Relaxed structures from a DFT study of these cases:
- the reaction Fe* + HCOOH(g) → Fe(HCOO)* + H* (on O) at a top Fe atom (originally bonded to 5 O) on bare α-Fe2O3(01-12)
- a top Fe atom (originally bonded to 5 O) carrying 1 HCOO (the surface has 1 H on its O atoms) on bare α-Fe2O3(01-12)

They can include metastable forms and reference structures, such as a clean host or a free molecule. Learned potentials proposed many of the starting structures, and made any amorphous part.

A slab (CFe60H2O92), relaxed in r2SCAN+rVV10 with the first 50 atoms held:
155
Lattice="11.3597 0 0 0.7456 11.8824 0 0 0 30" pbc="T T F"
O 6.756 0.322 6.004
O 8.846 2.264 6
O 2.361 2.699 6.004
O 4.451 4.641 6
O 9.326 5.075 6.004
O 11.416 7.017 6
O 4.932 7.452 6.004
O 7.021 9.393 6
O 11.896 9.828 6.004
O 2.627 11.77 6
Fe 8.543 0.451 6.428
Fe 1.007 1.45 6.427
Fe 4.148 2.827 6.428
Fe 7.972 3.827 6.427
Fe 11.113 5.204 6.428
Fe 3.577 6.203 6.427
Fe 6.718 7.58 6.428
Fe 10.542 8.58 6.427
Fe 2.323 9.957 6.428
Fe 6.147 10.956 6.427
O 10.634 0.677 7.007
O 4.448 0.952 7.003
O 6.24 3.054 7.007
O 11.413 3.328 7.003
O 1.845 5.43 7.007
O 7.018 5.705 7.003
O 8.81 7.807 7.007
O 2.623 8.081 7.003
O 4.415 10.183 7.007
O 9.588 10.458 7.003
Fe 2.974 0.043 7.816
Fe 6.285 1.32 7.816
Fe 9.939 2.419 7.816
Fe 1.891 3.697 7.816
Fe 5.544 4.796 7.816
Fe 8.855 6.073 7.816
Fe 1.149 7.172 7.816
Fe 4.461 8.45 7.816
Fe 8.114 9.549 7.816
Fe 11.426 10.826 7.816
O 8.187 1.076 8.26
O 1.725 1.498 8.261
O 3.792 3.453 8.26
O 8.69 3.874 8.261
O 10.757 5.829 8.26
O 4.295 6.251 8.261
O 6.363 8.206 8.26
O 11.26 8.627 8.261
O 1.968 10.582 8.26
O 6.865 11.004 8.261
O 5.607 1.512 9.612
O 10.472 1.959 9.608
O 1.212 3.891 9.609
O 6.075 4.331 9.61
O 8.174 6.263 9.602
O 1.68 6.704 9.608
O 3.784 8.646 9.606
O 8.643 9.089 9.606
O 10.746 11.026 9.605
O 4.257 11.465 9.61
Fe 8.849 0.64 9.985
Fe 0.995 1.813 9.988
Fe 4.454 3.012 9.986
Fe 7.959 4.19 9.986
Fe 11.42 5.385 9.984
Fe 3.563 6.563 9.983
Fe 7.035 7.761 9.979
Fe 10.518 8.944 9.983
Fe 2.63 10.142 9.985
Fe 6.14 11.322 9.987
O 5.474 6.921 10.749
O 1.078 9.295 10.748
O 1.142 0.053 10.75
O 2.908 2.169 10.754
O 8.1 2.43 10.756
O 9.867 4.545 10.756
O 3.704 4.805 10.752
O 10.665 7.182 10.75
O 6.282 9.565 10.762
O 8.049 11.674 10.767
Fe 3.076 0.411 11.514
Fe 6.544 1.584 11.531
Fe 10.015 2.787 11.522
Fe 2.144 3.974 11.526
Fe 5.628 5.157 11.513
Fe 9.126 6.329 11.536
Fe 1.215 7.527 11.508
Fe 4.729 8.717 11.507
Fe 8.182 9.925 11.548
Fe 11.687 11.097 11.506
O 4.948 0.255 11.921
O 9.8 0.715 11.891
O 0.538 2.643 11.896
O 5.4 3.084 11.899
O 7.502 5.027 11.903
O 0.988 5.463 11.91
O 3.1 7.391 11.877
O 7.966 7.835 11.861
O 10.069 9.78 11.882
O 3.58 10.213 11.889
O 2.326 0.718 13.242
O 7.223 1.136 13.248
O 2.82 3.519 13.241
O 4.885 5.474 13.232
O 11.848 7.849 13.229
O 5.385 8.273 13.24
O 0.994 10.653 13.23
O 9.287 3.108 13.25
O 9.737 5.91 13.279
O 7.466 10.158 13.33
Fe 3.618 6.893 13.644
Fe 7.319 8.054 13.631
Fe 9.125 0.931 13.678
Fe 1.072 2.181 13.689
Fe 4.726 3.27 13.694
Fe 8.066 4.609 13.709
Fe 11.596 5.671 13.703
Fe 10.608 9.296 13.663
Fe 2.881 10.454 13.657
Fe 6.261 11.632 13.721
O 9.115 8.419 14.429
O 10.963 1.275 14.5
O 4.782 1.541 14.508
O 6.569 3.666 14.496
O 0.37 3.926 14.501
O 2.161 6.022 14.489
O 7.312 6.343 14.521
O 2.942 8.677 14.467
O 4.747 10.764 14.508
O 9.956 11.077 14.474
Fe 4.881 8.873 15.018
Fe 3.049 0.777 15.075
Fe 6.86 1.78 15.073
Fe 10 3.158 15.089
Fe 2.454 4.158 15.062
Fe 5.602 5.523 15.065
Fe 1.216 7.887 15.058
Fe 11.995 11.274 15.072
Fe 9.369 6.594 15.31
Fe 8.345 10.305 15.252
O 8.646 1.907 15.503
O 2.167 2.337 15.498
O 4.244 4.277 15.488
O 9.121 4.719 15.514
O 11.228 6.645 15.478
O 4.722 7.08 15.524
O 11.707 9.449 15.485
O 2.429 11.405 15.485
O 7.322 11.835 15.492
O 6.745 9 15.623
H 7.026 8.306 16.24
O 8.83 7.499 17.035
O 9.067 9.741 17.038
C 9.257 8.594 17.505
H 9.831 8.54 18.443

A slab (CFe60H2O92), relaxed in r2SCAN+rVV10 with the first 50 atoms held:
155
Lattice="11.3597 0 0 0.7456 11.8824 0 0 0 30" pbc="T T F"
O 6.756 0.322 6.004
O 8.846 2.264 6
O 2.361 2.699 6.004
O 4.451 4.641 6
O 9.326 5.075 6.004
O 11.416 7.017 6
O 4.932 7.452 6.004
O 7.021 9.393 6
O 11.896 9.828 6.004
O 2.627 11.77 6
Fe 8.543 0.451 6.428
Fe 1.007 1.45 6.427
Fe 4.148 2.827 6.428
Fe 7.972 3.827 6.427
Fe 11.113 5.204 6.428
Fe 3.577 6.203 6.427
Fe 6.718 7.58 6.428
Fe 10.542 8.58 6.427
Fe 2.323 9.957 6.428
Fe 6.147 10.956 6.427
O 10.634 0.677 7.007
O 4.448 0.952 7.003
O 6.24 3.054 7.007
O 11.413 3.328 7.003
O 1.845 5.43 7.007
O 7.018 5.705 7.003
O 8.81 7.807 7.007
O 2.623 8.081 7.003
O 4.415 10.183 7.007
O 9.588 10.458 7.003
Fe 2.974 0.043 7.816
Fe 6.285 1.32 7.816
Fe 9.939 2.419 7.816
Fe 1.891 3.697 7.816
Fe 5.544 4.796 7.816
Fe 8.855 6.073 7.816
Fe 1.149 7.172 7.816
Fe 4.461 8.45 7.816
Fe 8.114 9.549 7.816
Fe 11.426 10.826 7.816
O 8.187 1.076 8.26
O 1.725 1.498 8.261
O 3.792 3.453 8.26
O 8.69 3.874 8.261
O 10.757 5.829 8.26
O 4.295 6.251 8.261
O 6.363 8.206 8.26
O 11.26 8.627 8.261
O 1.968 10.582 8.26
O 6.865 11.004 8.261
O 5.606 1.51 9.611
O 10.475 1.961 9.605
O 1.216 3.888 9.606
O 6.076 4.334 9.609
O 8.174 6.27 9.606
O 1.684 6.706 9.605
O 3.786 8.65 9.611
O 8.638 9.087 9.611
O 10.741 11.022 9.603
O 4.256 11.461 9.613
Fe 8.85 0.636 9.984
Fe 0.997 1.805 9.989
Fe 4.456 3.008 9.984
Fe 7.956 4.187 9.983
Fe 11.427 5.382 9.979
Fe 3.567 6.568 9.984
Fe 7.025 7.772 9.983
Fe 10.517 8.95 9.982
Fe 2.627 10.146 9.988
Fe 6.139 11.319 9.988
O 8.096 2.431 10.748
O 9.868 4.548 10.747
O 10.672 7.181 10.742
O 1.079 9.296 10.748
O 1.136 0.05 10.752
O 2.91 2.16 10.756
O 3.708 4.806 10.75
O 5.474 6.927 10.755
O 6.282 9.562 10.769
O 8.05 11.671 10.767
Fe 3.072 0.394 11.526
Fe 6.542 1.583 11.526
Fe 10.019 2.788 11.511
Fe 2.158 3.955 11.518
Fe 5.624 5.163 11.512
Fe 9.123 6.336 11.504
Fe 1.216 7.537 11.501
Fe 4.715 8.735 11.523
Fe 11.683 11.094 11.524
Fe 8.188 9.925 11.553
O 4.949 0.253 11.919
O 9.797 0.725 11.872
O 0.539 2.641 11.896
O 5.401 3.087 11.896
O 7.501 5.028 11.901
O 1.006 5.452 11.889
O 3.101 7.395 11.883
O 7.977 7.834 11.89
O 10.07 9.766 11.885
O 3.564 10.22 11.915
O 2.311 0.714 13.242
O 7.224 1.145 13.236
O 9.285 3.116 13.236
O 2.825 3.522 13.241
O 4.89 5.489 13.235
O 9.78 5.911 13.236
O 0.492 7.832 13.229
O 5.387 8.287 13.255
O 7.462 10.148 13.338
O 0.945 10.652 13.252
Fe 3.627 6.912 13.649
Fe 9.132 0.932 13.663
Fe 1.065 2.166 13.692
Fe 4.721 3.272 13.687
Fe 8.04 4.576 13.693
Fe 11.684 5.645 13.674
Fe 7.319 8.086 13.651
Fe 10.643 9.323 13.679
Fe 2.778 10.472 13.686
Fe 6.259 11.625 13.719
O 9.928 11.084 14.409
O 10.945 1.294 14.499
O 4.771 1.546 14.492
O 6.557 3.669 14.491
O 0.379 3.921 14.496
O 2.17 6.018 14.49
O 7.336 6.354 14.523
O 9.12 8.428 14.539
O 2.942 8.676 14.479
O 4.743 10.778 14.525
Fe 4.873 8.911 15.021
Fe 3.048 0.756 15.074
Fe 6.849 1.784 15.056
Fe 10 3.148 15.078
Fe 2.465 4.138 15.072
Fe 5.602 5.542 15.064
Fe 9.437 6.538 15.063
Fe 1.214 7.871 15.063
Fe 8.377 10.343 15.282
Fe 11.907 11.326 15.316
O 11.695 9.427 15.449
O 8.627 1.919 15.491
O 2.172 2.323 15.498
O 4.251 4.291 15.495
O 9.123 4.722 15.492
O 11.22 6.632 15.497
O 4.753 7.107 15.542
O 2.414 11.397 15.473
O 7.303 11.852 15.472
O 6.756 9.056 15.683
H 6.941 8.367 16.333
O 9.194 10.301 17.091
O 11.049 11.6 17.09
C 10.104 10.982 17.635
H 10.063 11.039 18.734
